Relaxed structures from a DFT study of SiMe2(NMe2)2 adsorbed on β-Si3N4(0001) with 6.0 OH and 6.0 NH per nm²

They can include metastable forms and reference structures, such as a clean host or a free molecule. Learned potentials proposed many of the starting structures, and made any amorphous part.

A slab (C6H54N62O9Si46), relaxed in r2SCAN+rVV10 with the first 60 atoms held:
177
Lattice="13.1581 0 0 -6.5791 11.3953 0 0 0 29" pbc="T T F"
H 10.907 0.976 5
H 6.859 1.361 5
H 1.971 1.461 5
H 4.328 4.775 5
H 0.28 5.159 5
H 8.55 5.26 5
H -2.251 8.573 5
H 6.859 8.957 5
H 1.971 9.058 5
H 4.546 1.866 5.36
H -0.657 2.727 5.36
H 9.268 3.005 5.359
H -2.033 5.664 5.36
H 5.922 6.525 5.36
H 2.689 6.803 5.359
H 4.546 9.463 5.36
H -0.657 10.323 5.36
H -3.89 10.602 5.359
N 8.772 0 6.197
Si 10.487 0.212 6.197
Si 7.731 1.379 6.197
Si 1.52 2.207 6.197
N -0.203 2.392 6.197
N 4.609 2.426 6.197
N 8.752 2.779 6.197
N 2.193 3.798 6.197
Si 3.908 4.011 6.197
Si 1.152 5.177 6.197
Si 8.099 6.006 6.197
N -1.97 6.225 6.197
N 6.376 6.191 6.197
N 2.173 6.577 6.197
N -4.386 7.597 6.197
Si -2.672 7.809 6.197
Si 7.731 8.975 6.197
Si 1.52 9.804 6.197
N -0.203 9.989 6.197
N 4.609 10.023 6.197
N -4.406 10.375 6.197
N 4.386 0 7.649
N 10.985 1.02 7.649
N 1.97 1.372 7.649
N 6.782 1.406 7.649
Si 5.059 1.591 7.649
Si -1.152 2.42 7.649
Si 9.251 3.586 7.649
N -2.193 3.799 7.649
N 4.406 4.818 7.649
N 0.203 5.205 7.649
N 8.549 5.171 7.649
Si -1.52 5.389 7.649
Si 5.427 6.218 7.649
Si 2.672 7.384 7.649
N 4.386 7.597 7.649
N -2.173 8.617 7.649
N 1.97 8.969 7.649
N 6.782 9.003 7.649
Si 5.059 9.188 7.649
Si -1.152 10.017 7.649
Si -3.908 11.183 7.649
N 8.772 -0.001 9.123
Si 10.493 0.198 9.098
Si 7.743 1.393 9.098
Si 1.506 2.208 9.097
N -0.219 2.392 9.098
N 4.617 2.41 9.1
N 8.768 2.793 9.102
N 2.197 3.795 9.118
Si 3.915 3.997 9.095
Si 1.16 5.182 9.103
Si 8.086 6.006 9.102
N -1.965 6.212 9.101
N 6.359 6.197 9.097
N 2.184 6.587 9.101
N 8.768 7.597 9.118
Si -2.67 7.8 9.096
Si 7.738 8.988 9.098
Si 1.504 9.805 9.099
N -0.221 9.995 9.099
N 4.61 10.004 9.1
N -4.398 10.391 9.099
N 1.945 1.375 10.55
N 4.423 4.794 10.544
N -2.202 8.625 10.536
N 10.998 0.991 10.55
N 6.804 1.43 10.551
Si 5.084 1.589 10.562
Si -1.163 2.406 10.56
Si 9.255 3.61 10.566
N 0.226 5.199 10.556
N 8.526 5.176 10.555
Si -1.495 5.394 10.568
Si 5.42 6.208 10.56
Si 2.658 7.396 10.566
N 1.937 8.968 10.552
N 6.795 9.029 10.55
Si 5.074 9.181 10.562
Si -1.173 10.005 10.557
Si -3.913 11.2 10.561
N 4.386 0.008 10.662
N -2.185 3.798 10.653
N 4.38 7.594 10.664
N -1.981 6.29 11.926
Si 10.468 0.218 12.014
Si 7.737 1.361 12.017
Si 1.539 2.219 12.012
N -0.166 2.417 11.97
N 4.578 2.444 11.973
N 8.766 2.732 11.969
Si 3.899 4.02 12.004
Si 1.133 5.149 12.035
Si 8.132 6.015 12.03
N 6.419 6.23 11.962
N 2.174 6.525 11.981
Si -2.686 7.823 12.008
Si 7.729 8.959 12.017
Si 1.528 9.812 12.016
N -0.174 10.022 11.964
N 4.56 10.033 11.97
N -4.404 10.339 11.975
N 2.208 3.796 12.143
N -4.386 7.605 12.153
N 2.191 11.391 12.152
H 4.099 1.823 12.624
H 9.532 2.653 12.637
H -0.461 3.158 12.609
H 2.967 6.415 12.612
H 6.119 6.952 12.616
H 4.085 9.412 12.624
H -3.622 10.226 12.622
H -0.479 10.739 12.621
H -1.704 5.855 12.801
H 1.88 0.428 13.213
H 11.847 1.41 13.22
H 6.02 1.964 13.222
H 8.402 4.223 13.242
H 5.286 5.23 13.184
H 1.861 8.01 13.184
H -1.302 9.001 13.211
H 6.006 9.561 13.219
O 10.937 1.081 13.318
O 6.752 1.332 13.32
O 2.049 1.381 13.323
O 4.376 4.897 13.301
O 0.112 5.087 13.288
O -2.22 8.697 13.311
O 6.742 8.933 13.319
O 2.035 8.96 13.315
O 8.567 5.173 13.352
H 0.477 4.976 14.276
H -1.569 3.174 14.926
H -2.445 5.19 14.93
H 2.855 4.28 15.016
H -2.134 6.921 15.149
H 2.216 6.55 15.21
H 1.787 2.983 15.549
H -0.347 2.17 15.699
N 0.974 4.928 15.721
C -2.441 5.998 15.66
C 2.115 3.999 15.767
H 0.599 7.001 15.783
C -1.116 2.923 15.887
C 1.428 6.307 15.93
H -3.477 6.136 15.99
H 11.266 2.455 16.495
H 2.605 4.012 16.749
Si -0.421 4.43 16.726
N -1.576 5.685 16.785
H 1.846 6.464 16.933
H -1.222 7.691 17.378
C -1.577 6.733 17.786
H -2.592 6.898 18.167
H 0.835 3.162 18.426
C 0.2 4.051 18.444
H -0.941 6.469 18.63
H 0.794 4.862 18.869
H -0.629 3.851 19.125

A slab (C6H54N62O9Si46), relaxed in r2SCAN+rVV10 with the first 60 atoms held:
177
Lattice="13.1581 0 0 -6.5791 11.3953 0 0 0 29" pbc="T T F"
H 10.907 0.976 5
H 6.859 1.361 5
H 1.971 1.461 5
H 4.328 4.775 5
H 0.28 5.159 5
H 8.55 5.26 5
H -2.251 8.573 5
H 6.859 8.957 5
H 1.971 9.058 5
H 4.546 1.866 5.36
H -0.657 2.727 5.36
H 9.268 3.005 5.359
H -2.033 5.664 5.36
H 5.922 6.525 5.36
H 2.689 6.803 5.359
H 4.546 9.463 5.36
H -0.657 10.323 5.36
H -3.89 10.602 5.359
N 8.772 0 6.197
Si 10.487 0.212 6.197
Si 7.731 1.379 6.197
Si 1.52 2.207 6.197
N -0.203 2.392 6.197
N 4.609 2.426 6.197
N 8.752 2.779 6.197
N 2.193 3.798 6.197
Si 3.908 4.011 6.197
Si 1.152 5.177 6.197
Si 8.099 6.006 6.197
N -1.97 6.225 6.197
N 6.376 6.191 6.197
N 2.173 6.577 6.197
N -4.386 7.597 6.197
Si -2.672 7.809 6.197
Si 7.731 8.975 6.197
Si 1.52 9.804 6.197
N -0.203 9.989 6.197
N 4.609 10.023 6.197
N -4.406 10.375 6.197
N 4.386 0 7.649
N 10.985 1.02 7.649
N 1.97 1.372 7.649
N 6.782 1.406 7.649
Si 5.059 1.591 7.649
Si -1.152 2.42 7.649
Si 9.251 3.586 7.649
N -2.193 3.799 7.649
N 4.406 4.818 7.649
N 0.203 5.205 7.649
N 8.549 5.171 7.649
Si -1.52 5.389 7.649
Si 5.427 6.218 7.649
Si 2.672 7.384 7.649
N 4.386 7.597 7.649
N -2.173 8.617 7.649
N 1.97 8.969 7.649
N 6.782 9.003 7.649
Si 5.059 9.188 7.649
Si -1.152 10.017 7.649
Si -3.908 11.183 7.649
N 8.774 0.004 9.119
Si 10.493 0.201 9.099
Si 7.738 1.391 9.102
Si 1.504 2.21 9.097
N -0.221 2.401 9.1
N 4.614 2.406 9.102
N 8.767 2.791 9.099
N 2.193 3.799 9.123
Si 3.915 3.993 9.098
Si 1.161 5.19 9.097
Si 8.083 6.006 9.098
N -1.967 6.21 9.102
N 6.358 6.191 9.101
N 2.188 6.589 9.1
N 8.767 7.595 9.119
Si -2.67 7.799 9.103
Si 7.738 8.986 9.095
Si 1.51 9.808 9.097
N -0.217 9.99 9.1
N 4.616 10.008 9.099
N -4.399 10.387 9.095
N 1.939 1.374 10.548
N 0.219 5.23 10.549
N 1.987 8.989 10.539
N 6.795 9.023 10.545
N 11.002 0.995 10.55
N 6.8 1.425 10.555
Si 5.081 1.575 10.565
Si -1.164 2.411 10.563
Si 9.245 3.599 10.565
N 4.417 4.787 10.552
N 8.522 5.171 10.55
Si -1.503 5.396 10.569
Si 5.415 6.197 10.563
Si 2.67 7.407 10.559
N -2.188 8.598 10.555
Si 5.074 9.182 10.56
Si -1.161 9.993 10.566
Si -3.913 11.2 10.553
N -2.192 3.805 10.668
N 4.391 7.592 10.664
N -2.197 11.388 10.65
N -0.14 9.98 11.921
Si 10.475 0.223 12.018
Si 7.722 1.344 12.032
Si 1.537 2.215 12.014
N -0.166 2.426 11.97
N 4.565 2.435 11.969
N 8.761 2.723 11.965
Si 3.894 4.011 12.017
Si 1.157 5.157 12.009
Si 8.114 6.012 12.013
N 6.409 6.21 11.973
N -2.01 6.255 11.984
N 2.183 6.533 11.966
Si -2.682 7.843 12.04
Si 7.73 8.953 12.004
Si 1.538 9.813 12.011
N 4.575 10.038 11.975
N -4.404 10.332 11.964
N 2.195 3.796 12.151
N 8.765 7.592 12.15
N 2.203 11.392 12.154
H 4.112 1.81 12.635
H 9.533 2.629 12.625
H -0.465 3.15 12.623
H -2.496 5.628 12.626
H 2.956 6.439 12.625
H 6.106 6.933 12.625
H 4.083 9.418 12.62
H -3.6 10.207 12.583
H -0.649 10.044 12.796
H 1.898 0.411 13.176
H 11.861 1.413 13.217
H 6.035 1.997 13.244
H 8.461 4.223 13.222
H 5.272 5.197 13.226
H -0.575 5.748 13.186
H 1.857 8.026 13.22
H 5.997 9.548 13.193
O 10.95 1.089 13.32
O 2.05 1.365 13.312
O 4.358 4.879 13.321
O 0.163 5.122 13.303
O 8.636 5.176 13.32
O -2.214 8.77 13.277
O 6.742 8.93 13.31
O 2.047 8.974 13.32
O 6.772 1.377 13.353
H -2.629 8.759 14.246
H -4.749 10.071 14.836
H -0.366 7.427 14.932
H 0.034 9.648 15.042
H 8.33 7.748 15.199
H -3.323 11.03 15.29
H -1.277 5.995 15.444
H -0.983 11.051 15.352
C -3.958 10.191 15.58
N -3.169 8.954 15.669
C -0.56 6.763 15.776
C -0.515 10.182 15.82
H -3.47 6.884 15.932
H 0.374 6.243 16.018
C -4.045 7.809 15.958
H -4.442 10.439 16.533
H 0.229 10.559 16.526
Si -1.714 9.075 16.706
N -1.061 7.506 16.915
H -4.528 7.896 16.94
H -2.104 5.891 17.815
C -1.341 6.65 18.048
H -2.482 10.83 18.25
H -0.435 6.116 18.357
C -2.21 9.778 18.36
H -3.064 9.263 18.804
H -1.694 7.232 18.899
H -1.381 9.729 19.069

A slab (C6H54N62O9Si46), relaxed in r2SCAN+rVV10 with the first 60 atoms held:
177
Lattice="13.1581 0 0 -6.5791 11.3953 0 0 0 29" pbc="T T F"
H 10.907 0.976 5
H 6.859 1.361 5
H 1.971 1.461 5
H 4.328 4.775 5
H 0.28 5.159 5
H 8.55 5.26 5
H -2.251 8.573 5
H 6.859 8.957 5
H 1.971 9.058 5
H 4.546 1.866 5.36
H -0.657 2.727 5.36
H 9.268 3.005 5.359
H -2.033 5.664 5.36
H 5.922 6.525 5.36
H 2.689 6.803 5.359
H 4.546 9.463 5.36
H -0.657 10.323 5.36
H -3.89 10.602 5.359
N 8.772 0 6.197
Si 10.487 0.212 6.197
Si 7.731 1.379 6.197
Si 1.52 2.207 6.197
N -0.203 2.392 6.197
N 4.609 2.426 6.197
N 8.752 2.779 6.197
N 2.193 3.798 6.197
Si 3.908 4.011 6.197
Si 1.152 5.177 6.197
Si 8.099 6.006 6.197
N -1.97 6.225 6.197
N 6.376 6.191 6.197
N 2.173 6.577 6.197
N -4.386 7.597 6.197
Si -2.672 7.809 6.197
Si 7.731 8.975 6.197
Si 1.52 9.804 6.197
N -0.203 9.989 6.197
N 4.609 10.023 6.197
N -4.406 10.375 6.197
N 4.386 0 7.649
N 10.985 1.02 7.649
N 1.97 1.372 7.649
N 6.782 1.406 7.649
Si 5.059 1.591 7.649
Si -1.152 2.42 7.649
Si 9.251 3.586 7.649
N -2.193 3.799 7.649
N 4.406 4.818 7.649
N 0.203 5.205 7.649
N 8.549 5.171 7.649
Si -1.52 5.389 7.649
Si 5.427 6.218 7.649
Si 2.672 7.384 7.649
N 4.386 7.597 7.649
N -2.173 8.617 7.649
N 1.97 8.969 7.649
N 6.782 9.003 7.649
Si 5.059 9.188 7.649
Si -1.152 10.017 7.649
Si -3.908 11.183 7.649
N 8.771 0 9.123
Si 10.492 0.198 9.097
Si 7.742 1.394 9.098
Si 1.507 2.209 9.095
N -0.217 2.393 9.095
N 4.617 2.41 9.101
N 8.768 2.793 9.102
N 2.197 3.796 9.119
Si 3.915 3.998 9.098
Si 1.16 5.184 9.103
Si 8.084 6.006 9.102
N -1.964 6.213 9.1
N 6.357 6.196 9.1
N 2.184 6.587 9.102
N 8.768 7.597 9.119
Si -2.67 7.8 9.097
Si 7.738 8.987 9.099
Si 1.504 9.805 9.097
N -0.221 9.995 9.1
N 4.61 10.003 9.1
N -4.396 10.389 9.099
N 10.999 0.992 10.548
N 1.946 1.373 10.545
N -2.199 8.622 10.54
N 1.94 8.97 10.549
N 6.803 1.432 10.552
Si 5.083 1.591 10.563
Si -1.164 2.407 10.554
Si 9.254 3.613 10.565
N 4.419 4.795 10.55
N 0.226 5.202 10.555
N 8.524 5.177 10.555
Si -1.495 5.394 10.566
Si 5.419 6.207 10.565
Si 2.657 7.396 10.569
N 6.795 9.03 10.55
Si 5.073 9.182 10.563
Si -1.171 10.004 10.559
Si -3.91 11.199 10.56
N 4.388 0.007 10.664
N -2.185 3.798 10.65
N 4.38 7.594 10.668
N -1.994 6.285 11.922
Si 10.471 0.224 12.014
Si 7.737 1.366 12.017
Si 1.54 2.218 12.004
N -0.167 2.416 11.965
N 4.575 2.446 11.973
N 8.767 2.736 11.969
Si 3.894 4.021 12.013
Si 1.128 5.151 12.04
Si 8.133 6.015 12.032
N 6.419 6.226 11.966
N 2.167 6.527 11.984
Si -2.689 7.82 12.011
Si 7.727 8.96 12.018
Si 1.534 9.819 12.009
N -0.17 10.02 11.966
N 4.561 10.039 11.97
N -4.401 10.338 11.975
N 8.773 0.003 12.151
N 2.2 3.795 12.151
N -4.389 7.607 12.154
H 4.101 1.821 12.625
H 9.534 2.656 12.635
H -0.461 3.174 12.583
H 2.953 6.42 12.626
H 6.115 6.942 12.625
H 4.083 9.418 12.623
H -3.619 10.222 12.62
H -0.475 10.736 12.625
H -1.796 5.812 12.797
H 1.891 0.419 13.192
H 11.853 1.438 13.176
H 6.021 1.967 13.226
H 8.411 4.228 13.244
H 5.27 5.216 13.223
H 1.888 8.023 13.186
H -1.3 8.991 13.219
H 6.003 9.565 13.217
O 10.951 1.093 13.312
O 6.754 1.335 13.321
O 2.053 1.374 13.31
O 4.357 4.891 13.32
O 0.091 5.093 13.277
O -2.217 8.681 13.32
O 6.74 8.939 13.32
O 2.062 8.975 13.303
O 8.58 5.177 13.353
H 0.309 4.734 14.244
H 0.222 2.237 14.837
H 0.344 7.361 14.937
H -1.779 6.601 15.04
H 2.279 3.32 15.199
H -1.317 3.002 15.287
H -2.496 5.026 15.357
H 2.041 7.276 15.443
C -0.274 2.867 15.58
N 0.409 4.164 15.668
C -1.972 5.863 15.822
C 1.02 7.518 15.78
H 2.357 4.928 15.93
C 1.837 3.971 15.957
H 1.01 8.586 16.025
H -0.252 2.324 16.534
H -2.667 6.326 16.527
Si -0.415 5.368 16.706
H 2.001 3.509 16.94
N 0.625 6.711 16.917
H 2.546 6.603 17.814
C 1.509 6.888 18.049
H -1.564 3.832 18.248
C -0.783 4.588 18.359
H 1.524 7.939 18.361
H 0.087 4.099 18.804
H 1.18 6.292 18.899
H -1.15 5.332 19.069

A slab (C6H54N62O9Si46), relaxed in r2SCAN+rVV10 with the first 60 atoms held:
177
Lattice="13.1581 0 0 -6.5791 11.3953 0 0 0 29" pbc="T T F"
H 10.907 0.976 5
H 6.859 1.361 5
H 1.971 1.461 5
H 4.328 4.775 5
H 0.28 5.159 5
H 8.55 5.26 5
H -2.251 8.573 5
H 6.859 8.957 5
H 1.971 9.058 5
H 4.546 1.866 5.36
H -0.657 2.727 5.36
H 9.268 3.005 5.359
H -2.033 5.664 5.36
H 5.922 6.525 5.36
H 2.689 6.803 5.359
H 4.546 9.463 5.36
H -0.657 10.323 5.36
H -3.89 10.602 5.359
N 8.772 0 6.197
Si 10.487 0.212 6.197
Si 7.731 1.379 6.197
Si 1.52 2.207 6.197
N -0.203 2.392 6.197
N 4.609 2.426 6.197
N 8.752 2.779 6.197
N 2.193 3.798 6.197
Si 3.908 4.011 6.197
Si 1.152 5.177 6.197
Si 8.099 6.006 6.197
N -1.97 6.225 6.197
N 6.376 6.191 6.197
N 2.173 6.577 6.197
N -4.386 7.597 6.197
Si -2.672 7.809 6.197
Si 7.731 8.975 6.197
Si 1.52 9.804 6.197
N -0.203 9.989 6.197
N 4.609 10.023 6.197
N -4.406 10.375 6.197
N 4.386 0 7.649
N 10.985 1.02 7.649
N 1.97 1.372 7.649
N 6.782 1.406 7.649
Si 5.059 1.591 7.649
Si -1.152 2.42 7.649
Si 9.251 3.586 7.649
N -2.193 3.799 7.649
N 4.406 4.818 7.649
N 0.203 5.205 7.649
N 8.549 5.171 7.649
Si -1.52 5.389 7.649
Si 5.427 6.218 7.649
Si 2.672 7.384 7.649
N 4.386 7.597 7.649
N -2.173 8.617 7.649
N 1.97 8.969 7.649
N 6.782 9.003 7.649
Si 5.059 9.188 7.649
Si -1.152 10.017 7.649
Si -3.908 11.183 7.649
N 8.772 0 9.123
Si 10.493 0.199 9.098
Si 7.743 1.393 9.098
Si 1.506 2.208 9.097
N -0.219 2.392 9.097
N 4.617 2.41 9.1
N 8.768 2.793 9.102
N 2.197 3.795 9.118
Si 3.915 3.997 9.095
Si 1.16 5.182 9.103
Si 8.086 6.006 9.102
N -1.965 6.212 9.101
N 6.359 6.197 9.098
N 2.184 6.587 9.101
N 8.768 7.597 9.118
Si -2.67 7.8 9.096
Si 7.738 8.988 9.098
Si 1.504 9.805 9.099
N -0.221 9.995 9.099
N 4.611 10.004 9.1
N -4.398 10.391 9.099
N 1.945 1.375 10.55
N 4.423 4.794 10.544
N -2.202 8.624 10.536
N 10.999 0.991 10.551
N 6.804 1.43 10.551
Si 5.084 1.589 10.562
Si -1.163 2.407 10.56
Si 9.255 3.611 10.566
N 0.226 5.199 10.555
N 8.526 5.176 10.555
Si -1.495 5.394 10.568
Si 5.42 6.208 10.56
Si 2.658 7.397 10.566
N 1.938 8.969 10.551
N 6.796 9.029 10.55
Si 5.074 9.181 10.562
Si -1.173 10.005 10.557
Si -3.913 11.2 10.561
N 4.386 0.008 10.662
N -2.185 3.798 10.652
N 4.38 7.594 10.664
N -1.981 6.29 11.927
Si 10.469 0.218 12.015
Si 7.737 1.361 12.017
Si 1.539 2.22 12.012
N -0.166 2.418 11.97
N 4.579 2.444 11.973
N 8.767 2.732 11.969
Si 3.899 4.02 12.004
Si 1.133 5.15 12.034
Si 8.133 6.015 12.03
N 6.42 6.23 11.962
N 2.174 6.526 11.98
Si -2.686 7.823 12.009
Si 7.729 8.96 12.018
Si 1.528 9.812 12.016
N -0.174 10.022 11.964
N 4.56 10.034 11.97
N -4.403 10.339 11.975
N 2.207 3.796 12.145
N -4.386 7.605 12.153
N 2.192 11.391 12.153
H 4.099 1.823 12.623
H 9.533 2.654 12.637
H -0.46 3.161 12.606
H 2.966 6.416 12.613
H 6.119 6.952 12.617
H 4.085 9.412 12.624
H -3.622 10.226 12.621
H -0.479 10.739 12.621
H -1.716 5.851 12.803
H 1.881 0.427 13.21
H 11.848 1.414 13.216
H 6.02 1.964 13.222
H 8.403 4.224 13.243
H 5.286 5.229 13.185
H 1.86 8.011 13.188
H -1.302 9.003 13.21
H 6.006 9.561 13.219
O 10.94 1.08 13.319
O 6.753 1.332 13.32
O 2.05 1.38 13.322
O 4.375 4.898 13.302
O 0.114 5.089 13.29
O -2.221 8.699 13.31
O 6.742 8.934 13.319
O 2.035 8.962 13.316
O 8.568 5.174 13.353
H 0.494 4.969 14.271
H -1.518 3.232 14.868
H 2.874 4.216 15.013
H -2.514 5.212 14.998
H -2.152 6.94 15.145
H 2.29 6.498 15.184
H 1.774 2.949 15.553
H -0.415 2.172 15.737
N 1.01 4.915 15.711
C -2.447 6.04 15.701
C 2.127 3.958 15.764
H 0.685 6.995 15.754
C -1.143 2.977 15.861
C 1.497 6.284 15.908
H -3.457 6.212 16.091
H 11.175 2.575 16.43
H 2.617 3.965 16.747
Si -0.402 4.456 16.71
N -1.522 5.74 16.782
H 1.92 6.44 16.91
H -1.11 7.754 17.308
C -1.451 6.809 17.757
H -2.438 6.996 18.197
H 0.763 3.105 18.413
C 0.208 4.045 18.425
H -0.766 6.555 18.566
H 0.873 4.808 18.834
H -0.629 3.925 19.116

A slab (C6H54N62O9Si46), relaxed in r2SCAN+rVV10 with the first 60 atoms held:
177
Lattice="13.1581 0 0 -6.5791 11.3953 0 0 0 29" pbc="T T F"
H 10.907 0.976 5
H 6.859 1.361 5
H 1.971 1.461 5
H 4.328 4.775 5
H 0.28 5.159 5
H 8.55 5.26 5
H -2.251 8.573 5
H 6.859 8.957 5
H 1.971 9.058 5
H 4.546 1.866 5.36
H -0.657 2.727 5.36
H 9.268 3.005 5.359
H -2.033 5.664 5.36
H 5.922 6.525 5.36
H 2.689 6.803 5.359
H 4.546 9.463 5.36
H -0.657 10.323 5.36
H -3.89 10.602 5.359
N 8.772 0 6.197
Si 10.487 0.212 6.197
Si 7.731 1.379 6.197
Si 1.52 2.207 6.197
N -0.203 2.392 6.197
N 4.609 2.426 6.197
N 8.752 2.779 6.197
N 2.193 3.798 6.197
Si 3.908 4.011 6.197
Si 1.152 5.177 6.197
Si 8.099 6.006 6.197
N -1.97 6.225 6.197
N 6.376 6.191 6.197
N 2.173 6.577 6.197
N -4.386 7.597 6.197
Si -2.672 7.809 6.197
Si 7.731 8.975 6.197
Si 1.52 9.804 6.197
N -0.203 9.989 6.197
N 4.609 10.023 6.197
N -4.406 10.375 6.197
N 4.386 0 7.649
N 10.985 1.02 7.649
N 1.97 1.372 7.649
N 6.782 1.406 7.649
Si 5.059 1.591 7.649
Si -1.152 2.42 7.649
Si 9.251 3.586 7.649
N -2.193 3.799 7.649
N 4.406 4.818 7.649
N 0.203 5.205 7.649
N 8.549 5.171 7.649
Si -1.52 5.389 7.649
Si 5.427 6.218 7.649
Si 2.672 7.384 7.649
N 4.386 7.597 7.649
N -2.173 8.617 7.649
N 1.97 8.969 7.649
N 6.782 9.003 7.649
Si 5.059 9.188 7.649
Si -1.152 10.017 7.649
Si -3.908 11.183 7.649
N 8.772 -0.001 9.124
Si 10.493 0.199 9.098
Si 7.742 1.394 9.099
Si 1.506 2.208 9.097
N -0.219 2.393 9.098
N 4.618 2.409 9.101
N 8.767 2.793 9.102
N 2.197 3.795 9.116
Si 3.915 3.996 9.097
Si 1.16 5.181 9.102
Si 8.085 6.006 9.102
N -1.964 6.213 9.1
N 6.359 6.196 9.098
N 2.184 6.585 9.1
N 8.768 7.597 9.118
Si -2.67 7.8 9.097
Si 7.739 8.988 9.098
Si 1.503 9.805 9.097
N -0.222 9.995 9.1
N 4.609 10.004 9.098
N -4.397 10.392 9.1
N 11 0.991 10.55
N 4.422 4.793 10.547
N -2.202 8.623 10.539
N 1.936 8.967 10.548
N 6.795 9.029 10.549
N 1.942 1.377 10.551
N 6.804 1.43 10.553
Si 5.084 1.589 10.563
Si -1.164 2.409 10.56
Si 9.254 3.611 10.567
N 0.227 5.202 10.555
N 8.524 5.176 10.556
Si -1.495 5.395 10.567
Si 5.42 6.205 10.56
Si 2.661 7.396 10.562
Si 5.074 9.179 10.558
Si -1.174 10.005 10.559
Si -3.914 11.202 10.563
N 4.385 0.008 10.664
N -2.186 3.8 10.651
N 4.382 7.592 10.66
N -1.993 6.287 11.923
Si 10.47 0.214 12.011
Si 7.738 1.364 12.019
Si 1.538 2.224 12.012
N -0.169 2.424 11.973
N 4.579 2.443 11.975
N 8.769 2.734 11.971
Si 3.898 4.018 12.01
Si 1.133 5.155 12.036
Si 8.129 6.016 12.031
N 6.417 6.228 11.963
N 2.182 6.53 11.986
Si -2.692 7.821 12.01
Si 7.726 8.961 12.017
Si 1.53 9.814 12.011
N -0.174 10.02 11.967
N 4.556 10.029 11.964
N -4.407 10.34 11.975
N 2.206 3.8 12.138
N -4.391 7.607 12.152
N 2.192 11.392 12.155
H 4.1 1.821 12.626
H 9.535 2.658 12.64
H -0.466 3.161 12.616
H 2.986 6.392 12.599
H 6.114 6.947 12.619
H 4.082 9.407 12.618
H -3.63 10.233 12.628
H -0.478 10.739 12.623
H -1.736 5.836 12.796
H 1.918 7.992 13.107
H 1.871 0.44 13.231
H 11.858 1.417 13.172
H 6.021 1.964 13.226
H 5.278 5.219 13.205
H -1.309 8.99 13.224
H 6.003 9.563 13.22
O 10.959 1.068 13.311
O 6.755 1.334 13.323
O 2.051 1.392 13.324
H 8.412 4.233 13.259
O 4.366 4.892 13.312
O 0.112 5.099 13.282
O -2.226 8.682 13.322
O 2.046 8.945 13.295
O 6.738 8.935 13.319
O 8.567 5.185 13.359
H 10.858 3.955 14.21
H 0.372 5.42 14.262
H 0.387 7.879 14.87
H -1.227 2.798 15.02
H 2.472 6.792 15.045
C 11.095 3.479 15.173
H 1.135 2.944 15.508
H 10.229 2.873 15.467
H -1.085 7.138 15.511
H 2.59 5.119 15.594
H -3.225 5.872 15.653
N 0.645 5.937 15.651
C -0.012 7.252 15.671
C 2.1 6.074 15.781
N -1.744 4.453 16.198
C 0.88 3.179 16.544
C -2.873 5.306 16.525
H 0.152 7.781 16.618
Si -0.138 4.726 16.711
H 2.397 6.443 16.771
H 9.441 4.703 16.881
H 0.342 2.323 16.959
H 1.818 3.274 17.096
H -2.61 6.012 17.312
C -0.123 5.388 18.454
H -0.678 6.321 18.564
H 0.902 5.579 18.781
H -0.559 4.661 19.143
